Relaxed structures from a DFT study of P at the Σ5 (001) twist grain boundary in fcc Rh

They can include metastable forms and reference structures, such as a clean host or a free molecule. Learned potentials proposed many of the starting structures, and made any amorphous part.

A periodic cell (PRh150), relaxed in r2SCAN with the first 20 atoms held:
151
Lattice="6.0093 6.0093 0 -6.0093 6.0093 0 -1.7949 2.9904 29.013" pbc="T T T"
Rh 1.199 3.612 0.053
Rh 1.199 9.621 0.053
Rh -1.803 6.61 1.849
Rh 4.206 6.611 1.849
Rh 0.623 1.818 2.097
Rh -0.586 4.186 2.097
Rh -4.228 5.393 2.096
Rh 1.781 5.392 2.096
Rh 0.623 7.827 2.097
Rh -3.02 9.035 2.098
Rh 2.989 9.035 2.098
Rh -0.586 10.195 2.097
Rh -1.814 4.178 28.816
Rh -4.18 5.386 28.814
Rh -3.021 7.82 28.818
Rh 2.988 7.82 28.818
Rh -5.389 9.029 28.817
Rh 0.62 9.029 28.817
Rh -1.814 10.187 28.816
Rh -4.18 11.394 28.814
Rh -1.205 2.385 3.904
Rh 1.203 3.606 3.943
Rh -2.403 4.817 3.905
Rh 3.613 4.817 3.908
Rh -0.018 6.011 3.905
Rh -3.593 7.207 3.904
Rh 2.415 7.2 3.906
Rh -1.205 8.397 3.907
Rh 1.203 9.607 3.946
Rh -0.012 12.016 3.905
Rh 0.598 1.788 5.805
Rh -0.608 4.204 5.807
Rh -4.204 5.408 5.811
Rh 1.804 5.411 5.816
Rh -1.809 6.603 5.812
Rh 4.208 6.6 5.811
Rh 0.598 7.79 5.816
Rh -2.998 9.011 5.814
Rh 3.014 9.003 5.808
Rh -0.603 10.206 5.815
Rh -1.194 2.396 7.696
Rh 1.186 3.599 7.704
Rh -2.414 4.786 7.704
Rh -0.015 5.989 7.71
Rh -3.615 7.208 7.691
Rh 2.416 7.203 7.705
Rh -1.198 8.399 7.708
Rh 1.209 9.595 7.711
Rh -2.398 10.808 7.71
Rh 0.007 12.014 7.702
Rh -0.614 4.185 9.632
Rh -4.198 5.397 9.596
Rh 1.791 5.393 9.586
Rh -1.815 6.592 9.584
Rh 4.22 6.624 9.611
Rh -5.414 7.806 9.629
Rh 0.61 7.8 9.583
Rh -3.026 8.976 9.571
Rh 3.031 9.002 9.625
Rh -0.587 10.203 9.578
Rh 2.387 7.185 11.433
Rh -1.205 8.394 11.433
Rh -2.4 10.828 11.394
Rh 0.048 12.003 11.431
Rh 1.188 3.601 11.453
Rh -2.427 4.807 11.473
Rh -0.021 5.977 11.476
Rh -3.634 7.214 11.514
Rh 1.25 9.595 11.485
Rh -1.202 2.398 11.69
Rh -1.809 6.675 13.299
Rh 0.523 7.81 13.289
Rh -2.948 9.004 13.335
Rh -0.481 10.116 13.324
Rh -4.167 5.403 13.564
Rh 1.516 5.408 13.562
P -2.318 11.438 13.558
Rh 0.527 3.01 13.845
Rh -1.802 4.142 13.832
Rh 3.064 7.823 13.789
Rh -0.466 12.722 13.803
Rh -1.2 8.416 15.44
Rh -4.755 7.23 15.649
Rh 2.382 9.609 15.615
Rh -1.198 2.421 15.696
Rh -0.016 4.843 15.655
Rh -2.423 6.011 15.661
Rh 1.192 7.214 15.676
Rh -3.618 9.64 15.691
Rh 0.053 10.831 15.696
Rh -2.396 12.004 15.735
Rh -1.811 4.223 17.542
Rh -4.195 5.419 17.536
Rh 1.797 5.423 17.543
Rh -0.608 6.631 17.5
Rh -2.975 7.826 17.509
Rh -5.393 9.025 17.548
Rh 0.601 9.018 17.503
Rh -1.784 10.2 17.514
Rh 2.988 7.847 17.559
Rh -0.58 12.63 17.55
Rh -1.197 2.416 19.422
Rh -0.01 4.821 19.419
Rh -2.402 6.031 19.425
Rh -4.795 7.229 19.422
Rh 1.191 7.215 19.43
Rh -1.195 8.421 19.435
Rh -3.588 9.63 19.426
Rh 2.4 9.622 19.437
Rh 0.01 10.814 19.428
Rh -2.386 12.028 19.419
Rh -1.804 4.212 21.317
Rh -4.201 5.416 21.317
Rh 1.808 5.414 21.315
Rh -0.596 6.614 21.326
Rh -3 7.819 21.321
Rh 3.009 7.811 21.314
Rh -5.405 9.026 21.311
Rh 0.604 9.019 21.323
Rh -1.797 10.226 21.319
Rh -0.591 12.628 21.318
Rh 0.008 4.809 23.21
Rh -2.402 6.006 23.212
Rh -4.803 7.223 23.209
Rh 1.208 7.216 23.211
Rh -7.212 8.415 23.208
Rh -1.203 8.417 23.211
Rh -3.601 9.621 23.208
Rh 2.409 9.614 23.209
Rh 0.014 10.822 23.211
Rh -2.396 12.016 23.209
Rh -1.79 4.207 25.101
Rh -4.204 5.417 25.103
Rh -0.597 6.61 25.1
Rh -2.999 7.804 25.101
Rh 3.011 7.803 25.1
Rh -5.412 9.012 25.102
Rh 0.598 9.012 25.102
Rh -1.789 10.217 25.103
Rh -4.203 11.425 25.102
Rh -0.596 12.62 25.099
Rh 0.001 4.817 27.007
Rh -2.385 6.01 27.008
Rh -4.816 7.203 27.008
Rh 1.193 7.204 27.008
Rh -7.203 8.395 27.008
Rh -1.193 8.395 27.009
Rh -3.602 9.61 26.969
Rh 2.409 9.611 26.97
Rh 0 10.828 27.009
Rh -2.386 12.019 27.007

A periodic cell (PRh150), relaxed in r2SCAN with the first 20 atoms held:
151
Lattice="6.0093 6.0093 0 -6.0093 6.0093 0 -1.7949 2.9904 29.013" pbc="T T T"
Rh 1.199 3.612 0.053
Rh 1.199 9.621 0.053
Rh -1.803 6.61 1.849
Rh 4.206 6.611 1.849
Rh 0.623 1.818 2.097
Rh -0.586 4.186 2.097
Rh -4.228 5.393 2.096
Rh 1.781 5.392 2.096
Rh 0.623 7.827 2.097
Rh -3.02 9.035 2.098
Rh 2.989 9.035 2.098
Rh -0.586 10.195 2.097
Rh -1.814 4.178 28.816
Rh -4.18 5.386 28.814
Rh -3.021 7.82 28.818
Rh 2.988 7.82 28.818
Rh -5.389 9.029 28.817
Rh 0.62 9.029 28.817
Rh -1.814 10.187 28.816
Rh -4.18 11.394 28.814
Rh -1.203 2.391 3.905
Rh 1.204 3.606 3.945
Rh -2.397 4.822 3.906
Rh 3.612 4.821 3.907
Rh -0.009 6.013 3.908
Rh -3.589 7.207 3.906
Rh 2.421 7.206 3.906
Rh -1.202 8.4 3.905
Rh 1.206 9.614 3.945
Rh -0.009 12.022 3.907
Rh 0.603 1.795 5.811
Rh -0.602 4.211 5.812
Rh -4.197 5.416 5.812
Rh 1.811 5.416 5.814
Rh -1.793 6.613 5.813
Rh 4.213 6.607 5.813
Rh 0.61 7.805 5.814
Rh -2.993 9.012 5.81
Rh 3.022 9.011 5.812
Rh -0.602 10.214 5.811
Rh -1.187 2.403 7.706
Rh 1.204 3.605 7.708
Rh -2.396 4.808 7.702
Rh 0.013 6.008 7.707
Rh -3.596 7.215 7.698
Rh 2.421 7.216 7.709
Rh -1.184 8.412 7.703
Rh 1.215 9.616 7.704
Rh -2.401 10.81 7.702
Rh 0.006 12.013 7.699
Rh -0.59 4.219 9.605
Rh -4.196 5.411 9.59
Rh 1.819 5.407 9.603
Rh -1.802 6.617 9.591
Rh 4.223 6.597 9.6
Rh -5.4 7.797 9.595
Rh 0.623 7.819 9.601
Rh -2.992 9.005 9.585
Rh 3.023 9.027 9.598
Rh -0.577 10.212 9.598
Rh -1.184 2.392 11.478
Rh 1.242 3.583 11.463
Rh -2.414 4.822 11.508
Rh 0.015 6.027 11.47
Rh -3.596 7.205 11.518
Rh 2.418 7.22 11.474
Rh -1.188 8.421 11.486
Rh 1.218 9.639 11.515
Rh -2.382 10.805 11.48
Rh 0.024 12.007 11.523
Rh -0.609 4.208 13.287
Rh 1.824 5.405 13.325
Rh -1.785 6.659 13.325
Rh -5.401 7.797 13.347
Rh 3.034 8.997 13.328
Rh 4.244 6.588 13.369
Rh 0.623 7.861 13.377
Rh -3.006 8.986 13.407
Rh -0.597 10.191 13.363
Rh -4.199 5.409 13.579
Rh 0.103 6.128 15.216
Rh 2.41 7.13 15.18
Rh -4.795 9.669 15.232
Rh -2.466 10.811 15.191
Rh -1.199 2.11 15.461
P -1.205 4.285 15.456
Rh -1.2 8.445 15.457
Rh -2.504 6.131 15.697
Rh -4.81 7.129 15.736
Rh 2.394 9.666 15.684
Rh 0.067 10.808 15.724
Rh 1.799 5.405 17.333
Rh -3.022 7.857 17.54
Rh 0.606 8.98 17.507
Rh -1.802 10.184 17.549
Rh -0.633 12.592 17.546
Rh -1.79 4.203 17.627
Rh -4.224 5.401 17.589
Rh -0.617 6.655 17.587
Rh 3 7.791 17.571
Rh -5.431 8.994 17.589
Rh -1.215 2.386 19.437
Rh 0.015 4.817 19.407
Rh -2.414 6.02 19.445
Rh -4.817 7.214 19.441
Rh 1.196 7.198 19.396
Rh -1.212 8.415 19.429
Rh -3.616 9.634 19.401
Rh -0.018 10.799 19.434
Rh -2.423 12 19.393
Rh 2.368 9.587 19.451
Rh -1.809 4.213 21.309
Rh -4.218 5.402 21.311
Rh 1.796 5.404 21.325
Rh -0.598 6.612 21.325
Rh -3.022 7.813 21.312
Rh 2.998 7.79 21.319
Rh -5.422 9.019 21.316
Rh 0.593 8.999 21.329
Rh -1.822 10.206 21.317
Rh -0.614 12.599 21.315
Rh -0.003 4.801 23.213
Rh -2.412 6.002 23.208
Rh -4.82 7.21 23.205
Rh 1.196 7.209 23.217
Rh -7.222 8.407 23.207
Rh -1.214 8.406 23.212
Rh -3.613 9.609 23.212
Rh 2.405 9.608 23.205
Rh 0.002 10.803 23.211
Rh -2.406 12.007 23.215
Rh -1.797 4.203 25.102
Rh -4.21 5.41 25.1
Rh -0.606 6.606 25.102
Rh -3.01 7.797 25.1
Rh 3.009 7.798 25.102
Rh -5.421 9.004 25.103
Rh 0.594 9.005 25.105
Rh -1.797 10.208 25.104
Rh -4.212 11.42 25.103
Rh -0.602 12.61 25.101
Rh -0.003 4.815 27.008
Rh -2.39 6.007 27.006
Rh -4.821 7.199 27.008
Rh 1.189 7.2 27.007
Rh -7.206 8.393 27.011
Rh -1.198 8.392 27.009
Rh -3.606 9.607 26.97
Rh 2.406 9.607 26.97
Rh -0.002 10.824 27.007
Rh -2.389 12.015 27.006

A periodic cell (Rh150), relaxed in r2SCAN with the first 20 atoms held:
150
Lattice="6.0093 6.0093 0 -6.0093 6.0093 0 -1.7949 2.9904 29.013" pbc="T T T"
Rh 1.199 3.612 0.053
Rh 1.199 9.621 0.053
Rh -1.803 6.61 1.849
Rh 4.206 6.611 1.849
Rh 0.623 1.818 2.097
Rh -0.586 4.186 2.097
Rh -4.228 5.393 2.096
Rh 1.781 5.392 2.096
Rh 0.623 7.827 2.097
Rh -3.02 9.035 2.098
Rh 2.989 9.035 2.098
Rh -0.586 10.195 2.097
Rh -1.814 4.178 28.816
Rh -4.18 5.386 28.814
Rh -3.021 7.82 28.818
Rh 2.988 7.82 28.818
Rh -5.389 9.029 28.817
Rh 0.62 9.029 28.817
Rh -1.814 10.187 28.816
Rh -4.18 11.394 28.814
Rh -1.205 2.391 3.914
Rh -2.4 4.821 3.914
Rh 3.61 4.821 3.916
Rh -0.012 6.014 3.916
Rh -3.593 7.207 3.914
Rh 2.416 7.207 3.916
Rh -1.205 8.401 3.914
Rh -0.012 12.022 3.915
Rh 1.202 3.606 3.953
Rh 1.203 9.615 3.953
Rh 0.597 1.797 5.827
Rh -0.608 4.213 5.827
Rh -4.203 5.417 5.828
Rh 1.806 5.417 5.829
Rh -1.801 6.614 5.828
Rh 4.208 6.607 5.829
Rh 0.603 7.805 5.828
Rh -2.999 9.013 5.827
Rh 3.016 9.012 5.826
Rh -0.608 10.215 5.827
Rh -1.194 2.404 7.727
Rh 1.196 3.607 7.731
Rh -2.406 4.809 7.723
Rh 0.002 6.011 7.729
Rh -3.604 7.22 7.725
Rh 2.412 7.218 7.728
Rh -1.194 8.414 7.728
Rh 1.204 9.615 7.727
Rh -2.409 10.812 7.728
Rh -0.001 12.014 7.723
Rh -0.605 4.221 9.63
Rh -4.206 5.411 9.62
Rh 1.804 5.411 9.634
Rh -1.814 6.617 9.622
Rh 4.212 6.599 9.625
Rh -5.412 7.801 9.626
Rh 0.616 7.817 9.629
Rh -3.016 9.012 9.63
Rh 3.012 9.028 9.627
Rh -0.589 10.212 9.626
Rh -1.201 2.405 11.516
Rh 1.198 3.599 11.511
Rh -0.006 6.018 11.51
Rh -3.609 7.202 11.55
Rh 2.411 7.221 11.51
Rh -1.201 8.415 11.516
Rh -2.392 10.813 11.509
Rh -2.41 4.815 11.552
Rh 1.209 9.626 11.552
Rh 0.012 12.016 11.551
Rh -0.633 4.21 13.43
Rh 1.806 5.409 13.36
Rh -1.793 6.64 13.373
Rh 4.243 6.61 13.429
Rh -5.434 7.824 13.374
Rh 0.605 7.85 13.431
Rh -3.004 8.981 13.43
Rh 3.035 9.007 13.373
Rh -0.608 10.19 13.372
Rh -4.204 5.411 13.602
Rh 0.071 6.011 15.205
Rh 2.41 7.143 15.207
Rh -4.807 9.682 15.206
Rh -2.468 10.816 15.206
Rh -1.198 2.403 15.458
Rh -1.2 8.411 15.457
Rh -2.469 6.01 15.709
Rh -4.808 7.142 15.71
Rh 2.409 9.68 15.71
Rh 0.071 10.811 15.709
Rh 1.806 5.408 17.312
Rh -1.767 4.205 17.485
Rh -0.609 6.637 17.541
Rh -3.003 7.847 17.484
Rh 3.033 7.818 17.544
Rh -5.432 9.005 17.543
Rh 0.605 8.976 17.485
Rh -1.79 10.184 17.541
Rh -0.632 12.615 17.484
Rh -4.205 5.405 17.554
Rh -1.197 2.4 19.399
Rh 0.011 4.811 19.364
Rh -2.392 6.013 19.405
Rh -4.809 7.216 19.405
Rh 1.209 7.197 19.365
Rh -1.198 8.409 19.399
Rh -3.608 9.623 19.363
Rh 2.412 9.604 19.403
Rh -0.007 10.808 19.404
Rh -2.41 12.01 19.364
Rh -1.794 4.217 21.285
Rh -4.204 5.406 21.281
Rh 1.807 5.405 21.296
Rh -0.586 6.612 21.294
Rh -3.014 7.812 21.285
Rh 3.012 7.796 21.287
Rh -5.411 9.023 21.287
Rh 0.616 9.007 21.285
Rh -1.811 10.207 21.289
Rh -0.602 12.602 21.289
Rh 0.008 4.803 23.191
Rh -2.401 6.005 23.186
Rh -4.811 7.212 23.186
Rh 1.205 7.214 23.191
Rh -7.214 8.408 23.186
Rh -1.205 8.409 23.187
Rh -3.602 9.609 23.188
Rh 2.414 9.611 23.183
Rh 0.011 10.806 23.186
Rh -2.399 12.008 23.191
Rh -1.791 4.206 25.087
Rh -4.205 5.411 25.084
Rh -0.598 6.608 25.085
Rh -3.004 7.798 25.086
Rh 3.014 7.8 25.087
Rh -5.416 9.006 25.088
Rh 0.601 9.007 25.088
Rh -1.791 10.209 25.088
Rh -4.205 11.421 25.086
Rh -0.597 12.611 25.085
Rh 0 4.815 27
Rh -2.387 6.007 26.997
Rh -4.816 7.201 26.999
Rh 1.193 7.2 26.999
Rh -7.204 8.393 27.002
Rh -1.194 8.393 27
Rh -3.603 9.608 26.961
Rh 2.407 9.608 26.961
Rh 0.001 10.824 26.999
Rh -2.387 12.016 26.998

A periodic cell (PRh150), relaxed in r2SCAN with the first 20 atoms held:
151
Lattice="6.0093 6.0093 0 -6.0093 6.0093 0 -1.7949 2.9904 29.013" pbc="T T T"
Rh 1.199 3.612 0.053
Rh 1.199 9.621 0.053
Rh -1.803 6.61 1.849
Rh 4.206 6.611 1.849
Rh 0.623 1.818 2.097
Rh -0.586 4.186 2.097
Rh -4.228 5.393 2.096
Rh 1.781 5.392 2.096
Rh 0.623 7.827 2.097
Rh -3.02 9.035 2.098
Rh 2.989 9.035 2.098
Rh -0.586 10.195 2.097
Rh -1.814 4.178 28.816
Rh -4.18 5.386 28.814
Rh -3.021 7.82 28.818
Rh 2.988 7.82 28.818
Rh -5.389 9.029 28.817
Rh 0.62 9.029 28.817
Rh -1.814 10.187 28.816
Rh -4.18 11.394 28.814
Rh -1.202 2.391 3.905
Rh 1.208 3.608 3.943
Rh -2.401 4.822 3.905
Rh 3.617 4.821 3.908
Rh -0.015 6.014 3.904
Rh -3.589 7.21 3.906
Rh 2.42 7.202 3.904
Rh -1.204 8.4 3.907
Rh 1.204 9.61 3.944
Rh -0.008 12.022 3.905
Rh 0.609 1.795 5.81
Rh -0.604 4.206 5.805
Rh -4.199 5.416 5.814
Rh 1.813 5.416 5.812
Rh -1.803 6.609 5.815
Rh 4.216 6.612 5.81
Rh 0.606 7.797 5.811
Rh -2.987 9.018 5.814
Rh 3.016 9.013 5.806
Rh -0.595 10.216 5.817
Rh -1.188 2.405 7.695
Rh 1.199 3.612 7.704
Rh -2.405 4.792 7.7
Rh 0.008 5.995 7.691
Rh -3.598 7.23 7.711
Rh 2.425 7.214 7.706
Rh -1.184 8.411 7.708
Rh 1.215 9.602 7.713
Rh -2.391 10.824 7.707
Rh 0.014 12.025 7.704
Rh -0.598 4.201 9.628
Rh -4.192 5.399 9.587
Rh 1.814 5.417 9.595
Rh -1.767 6.588 9.566
Rh 4.218 6.635 9.617
Rh -5.426 7.827 9.618
Rh 0.617 7.8 9.589
Rh -2.992 9.03 9.578
Rh 3.028 9.002 9.633
Rh -0.592 10.227 9.583
Rh 1.218 3.655 11.433
Rh -3.617 7.213 11.393
Rh -1.187 8.41 11.432
Rh 0.026 12.002 11.435
Rh -2.399 4.793 11.454
Rh -0.006 5.983 11.513
Rh 2.403 7.185 11.468
Rh 1.236 9.593 11.477
Rh -2.384 10.866 11.482
Rh -1.2 2.402 11.69
Rh -1.795 6.664 13.341
Rh 0.535 7.806 13.298
Rh -2.906 9.137 13.322
Rh -0.598 10.135 13.285
Rh -4.209 5.116 13.568
Rh 1.798 5.442 13.559
P -4.209 7.292 13.563
Rh 0.497 3.126 13.804
Rh -1.81 4.124 13.843
Rh 3.067 7.801 13.831
Rh -0.614 12.672 13.791
Rh -1.211 8.406 15.44
Rh -0.022 4.851 15.648
Rh -2.403 11.982 15.611
Rh -1.222 2.396 15.696
Rh -2.43 5.987 15.697
Rh -4.799 7.207 15.734
Rh 1.199 7.178 15.655
Rh 2.366 9.586 15.653
Rh -3.626 9.656 15.695
Rh -0.009 10.793 15.677
Rh -1.817 4.209 17.548
Rh -4.226 5.389 17.543
Rh 1.788 5.409 17.535
Rh -0.616 6.628 17.509
Rh -2.993 7.82 17.514
Rh 2.985 7.792 17.54
Rh 0.577 8.993 17.5
Rh -1.813 10.204 17.502
Rh -5.423 9.022 17.552
Rh -0.642 12.589 17.558
Rh -1.217 2.394 19.421
Rh -0.023 4.808 19.422
Rh -2.421 6.015 19.426
Rh -4.819 7.215 19.419
Rh 1.177 7.199 19.427
Rh -1.212 8.407 19.435
Rh -3.606 9.615 19.429
Rh 2.386 9.593 19.418
Rh -0.011 10.794 19.428
Rh -2.415 12.003 19.439
Rh -1.818 4.198 21.31
Rh -4.214 5.402 21.313
Rh 1.792 5.401 21.318
Rh -0.612 6.603 21.325
Rh -3.018 7.804 21.319
Rh 2.996 7.798 21.318
Rh -5.422 9.011 21.313
Rh 0.593 9.007 21.321
Rh -1.811 10.207 21.323
Rh -0.603 12.611 21.318
Rh -0.005 4.8 23.208
Rh -2.413 5.995 23.21
Rh -4.814 7.212 23.209
Rh 1.196 7.207 23.212
Rh -7.223 8.406 23.208
Rh -1.215 8.406 23.211
Rh -3.615 9.61 23.209
Rh 2.399 9.604 23.208
Rh 0.005 10.81 23.211
Rh -2.405 12.005 23.212
Rh -1.798 4.2 25.102
Rh -4.211 5.41 25.104
Rh -0.605 6.603 25.099
Rh -3.006 7.797 25.101
Rh 3.004 7.797 25.1
Rh -5.42 9.004 25.101
Rh 0.59 9.005 25.103
Rh -1.797 10.211 25.102
Rh -4.212 11.419 25.101
Rh -0.603 12.612 25.1
Rh -0.003 4.814 27.007
Rh -2.388 6.006 27.008
Rh -4.82 7.2 27.008
Rh 1.189 7.2 27.008
Rh -7.206 8.391 27.009
Rh -1.198 8.392 27.009
Rh -3.606 9.606 26.969
Rh 2.405 9.608 26.97
Rh -0.004 10.825 27.009
Rh -2.391 12.016 27.006

A periodic cell (Rh150), relaxed in r2SCAN with the first 20 atoms held:
150
Lattice="6.0093 6.0093 0 -6.0093 6.0093 0 -1.7949 2.9904 29.013" pbc="T T T"
Rh 1.199 3.612 0.053
Rh 1.199 9.621 0.053
Rh -1.803 6.61 1.849
Rh 4.206 6.611 1.849
Rh 0.623 1.818 2.097
Rh -0.586 4.186 2.097
Rh -4.228 5.393 2.096
Rh 1.781 5.392 2.096
Rh 0.623 7.827 2.097
Rh -3.02 9.035 2.098
Rh 2.989 9.035 2.098
Rh -0.586 10.195 2.097
Rh -1.814 4.178 28.816
Rh -4.18 5.386 28.814
Rh -3.021 7.82 28.818
Rh 2.988 7.82 28.818
Rh -5.389 9.029 28.817
Rh 0.62 9.029 28.817
Rh -1.814 10.187 28.816
Rh -4.18 11.394 28.814
Rh -1.205 2.391 3.914
Rh -2.403 4.821 3.913
Rh 3.614 4.821 3.915
Rh -0.017 6.013 3.914
Rh -3.593 7.211 3.914
Rh 2.415 7.204 3.914
Rh -1.206 8.401 3.915
Rh -0.01 12.022 3.914
Rh 1.203 3.609 3.952
Rh 1.202 9.611 3.953
Rh 0.601 1.795 5.824
Rh -0.609 4.21 5.825
Rh -4.204 5.417 5.828
Rh 1.805 5.417 5.83
Rh -1.808 6.611 5.83
Rh 4.208 6.61 5.826
Rh 0.599 7.798 5.829
Rh -2.996 9.019 5.829
Rh 3.012 9.013 5.824
Rh -0.602 10.217 5.829
Rh -1.195 2.405 7.717
Rh 1.19 3.612 7.728
Rh -2.415 4.797 7.725
Rh -0.013 6.001 7.729
Rh -3.61 7.231 7.728
Rh 2.417 7.214 7.726
Rh -1.196 8.414 7.731
Rh 1.206 9.602 7.731
Rh -2.396 10.823 7.727
Rh 0.006 12.026 7.725
Rh -4.206 5.411 9.618
Rh 1.803 5.41 9.618
Rh -1.807 6.603 9.607
Rh 4.212 6.622 9.648
Rh 0.61 7.808 9.611
Rh -3.011 9.021 9.611
Rh -0.596 10.226 9.611
Rh -0.607 4.198 9.653
Rh -5.418 7.819 9.654
Rh 3.018 9.01 9.655
Rh 1.213 3.635 11.473
Rh -2.429 4.819 11.473
Rh -0.001 5.978 11.529
Rh -3.639 7.213 11.529
Rh 2.395 7.184 11.471
Rh -1.203 8.413 11.46
Rh 1.237 9.614 11.531
Rh -2.399 10.854 11.529
Rh 0.029 12.012 11.473
Rh -1.202 2.405 11.705
Rh -1.807 6.679 13.307
Rh 0.534 7.811 13.306
Rh -2.936 9.019 13.304
Rh -0.596 10.149 13.305
Rh -4.204 5.407 13.557
Rh 1.802 5.408 13.555
Rh 0.534 3.007 13.809
Rh -1.804 4.138 13.81
Rh 3.074 7.806 13.809
Rh -0.596 12.686 13.81
Rh -1.2 8.41 15.412
Rh 0 4.842 15.585
Rh -2.428 5.999 15.644
Rh -4.771 7.211 15.584
Rh 1.215 7.179 15.64
Rh -3.614 9.64 15.641
Rh 2.371 9.61 15.584
Rh 0.029 10.822 15.643
Rh -2.4 11.979 15.582
Rh -1.2 2.401 15.653
Rh -1.806 4.212 17.505
Rh -4.204 5.405 17.499
Rh 1.805 5.405 17.497
Rh -0.604 6.617 17.464
Rh -2.993 7.815 17.464
Rh 2.999 7.803 17.504
Rh -5.398 9.017 17.505
Rh 0.594 9.005 17.463
Rh -1.796 10.203 17.464
Rh -0.593 12.607 17.504
Rh -1.198 2.4 19.383
Rh -0.012 4.809 19.387
Rh -2.406 6.019 19.389
Rh -4.801 7.22 19.387
Rh 1.192 7.202 19.391
Rh -1.198 8.409 19.398
Rh -3.591 9.617 19.39
Rh 2.402 9.597 19.385
Rh 0.006 10.801 19.389
Rh -2.388 12.012 19.387
Rh -1.806 4.202 21.284
Rh -4.203 5.405 21.285
Rh 1.806 5.405 21.286
Rh -0.598 6.605 21.294
Rh -3.004 7.807 21.29
Rh 3.008 7.801 21.285
Rh -5.407 9.016 21.285
Rh 0.605 9.009 21.29
Rh -1.799 10.214 21.289
Rh -0.591 12.616 21.289
Rh 0.005 4.803 23.187
Rh -2.403 5.998 23.188
Rh -4.805 7.215 23.187
Rh 1.206 7.209 23.188
Rh -7.214 8.408 23.186
Rh -1.205 8.408 23.187
Rh -3.604 9.613 23.185
Rh 2.407 9.607 23.184
Rh 0.013 10.813 23.188
Rh -2.396 12.008 23.187
Rh -1.791 4.202 25.086
Rh -4.205 5.411 25.087
Rh -0.598 6.605 25.085
Rh -2.999 7.799 25.085
Rh 3.01 7.799 25.084
Rh -5.413 9.006 25.086
Rh 0.597 9.007 25.087
Rh -1.79 10.212 25.087
Rh -4.205 11.42 25.085
Rh -0.598 12.614 25.084
Rh 0.001 4.814 26.998
Rh -2.386 6.006 26.999
Rh -4.816 7.2 26.999
Rh 1.194 7.201 26.999
Rh -7.203 8.393 27
Rh -1.194 8.393 27
Rh -3.603 9.608 26.961
Rh 2.408 9.609 26.961
Rh 0 10.825 27.001
Rh -2.388 12.017 26.998
